Relaxed structures: Cmc21 BaMgF4(010) on Cmc21 Sr2Nb2O7(010)

1 cell of BaMgF4(010) on 1 of Sr2Nb2O7(010), with [100] along [100]; the film is strained by −0.9% and −3.6% in the plane and +1.8% along its normal. The learned potential PET-MAD placed the film on the substrate, for up to three pairs of terminations. DFT then relaxed up to 6 Å on each side of the interface, with the rest of the substrate held and the rest of the film rigid, and the same atoms of each slab alone.

The interface (6 Ba, 24 F, 6 Mg, 8 Nb, 28 O and 8 Sr atoms), relaxed in r2SCAN+rVV10:
80
Lattice="3.9609 0 0 0 5.7132 0 0 0 60.48" pbc="T T F"
O 0.002 1.044 6.925
O 0.003 3.892 7.303
Sr 1.982 2.408 7.615
Nb 0.004 5.456 8.197
O 1.982 5.666 8.579
O 0.002 1.749 9.606
O 0.002 4.607 10.151
Nb 0.012 2.877 11.061
Sr 1.985 0.021 11.213
O 1.982 2.993 11.296
O 0 1.424 12.403
O 0 4.28 12.818
O 1.98 0.142 13.913
Sr 1.98 2.875 13.988
Nb 0 0.006 14.165
O 0 1.74 15.082
O 0 4.558 15.585
O 1.98 2.883 16.638
Nb 0 2.689 16.94
O 0 1.18 17.951
Sr 1.98 5.352 18.108
O 0 3.9 18.353
O 1.98 1.043 20.194
Sr 0 2.495 20.439
O 1.98 4.036 20.596
Nb 1.98 5.546 21.607
O 0 0.026 21.91
O 1.98 1.701 22.962
O 1.98 4.597 23.465
Nb 1.98 2.863 24.383
Sr 0 0.018 24.559
O 0 2.998 24.634
O 1.98 1.424 25.729
O 1.98 4.28 26.145
O 0 0.138 27.243
Sr 0 2.869 27.311
Nb 1.979 0.002 27.492
O 1.98 1.747 28.394
O 1.98 4.569 28.923
O 0 2.867 29.965
Nb 1.982 2.645 30.274
O 1.981 1.113 31.23
Sr 0 5.3 31.327
O 1.98 3.86 31.679
F 0 1.053 33.343
F 0 4.18 33.727
Ba 1.98 2.602 34.039
Mg 0 5.653 34.965
F 1.981 5.667 35.054
F 0 1.698 35.87
F 0 4.546 36.557
F 1.981 2.805 37.389
Mg 0.001 2.789 37.484
Ba 1.981 5.47 38.351
F 0 1.312 38.712
F 0.001 3.939 39.075
F 1.982 1.083 40.642
F 1.98 4.17 41.005
Ba 0.001 2.616 41.372
Mg 1.982 5.649 42.222
F 0.001 5.669 42.342
F 1.981 1.677 43.161
F 1.982 4.535 43.808
F 0.001 2.811 44.627
Mg 1.981 2.793 44.746
Ba 0.001 5.472 45.595
F 1.981 1.312 45.962
F 1.981 3.939 46.325
F 0.001 1.083 47.893
F 0 4.17 48.255
Ba 1.981 2.616 48.623
Mg 0.002 5.642 49.468
F 1.982 5.664 49.599
F 0 1.626 50.475
F 0.001 4.449 50.994
F 1.98 2.776 51.932
Mg 0.001 2.771 52.105
Ba 1.978 5.492 52.677
F 3.96 1.243 53.246
F 0 4.065 53.547

The strained slab of Cmc21 BaMgF4(010) alone (6 Ba, 24 F and 6 Mg atoms), relaxed in r2SCAN+rVV10:
36
Lattice="3.9609 0 0 0 5.7132 0 0 0 33.6" pbc="T T F"
F 0 1.23 6.741
F 0 4.107 7.023
Ba 1.98 2.646 7.618
Mg 0 5.634 8.163
F 1.98 5.635 8.351
F 0 1.577 9.303
F 0 4.475 9.793
F 1.982 2.809 10.68
Mg 0.001 2.787 10.818
Ba 1.981 5.484 11.622
F 0.001 1.314 12.026
F 0.001 3.941 12.389
F 1.982 1.085 13.956
F 1.981 4.171 14.319
Ba 0.001 2.617 14.686
Mg 1.982 5.651 15.536
F 0.002 5.67 15.656
F 1.981 1.679 16.475
F 1.983 4.536 17.122
F 0.001 2.813 17.941
Mg 1.982 2.794 18.059
Ba 0.001 5.474 18.909
F 1.981 1.314 19.276
F 1.982 3.941 19.639
F 0.002 1.085 21.207
F 0.001 4.171 21.569
Ba 1.982 2.617 21.936
Mg 0.003 5.644 22.782
F 1.982 5.665 22.913
F 0.001 1.628 23.789
F 0.001 4.451 24.308
F 1.98 2.777 25.246
Mg 0.001 2.772 25.419
Ba 1.979 5.493 25.991
F 0 1.244 26.56
F 0.001 4.066 26.861
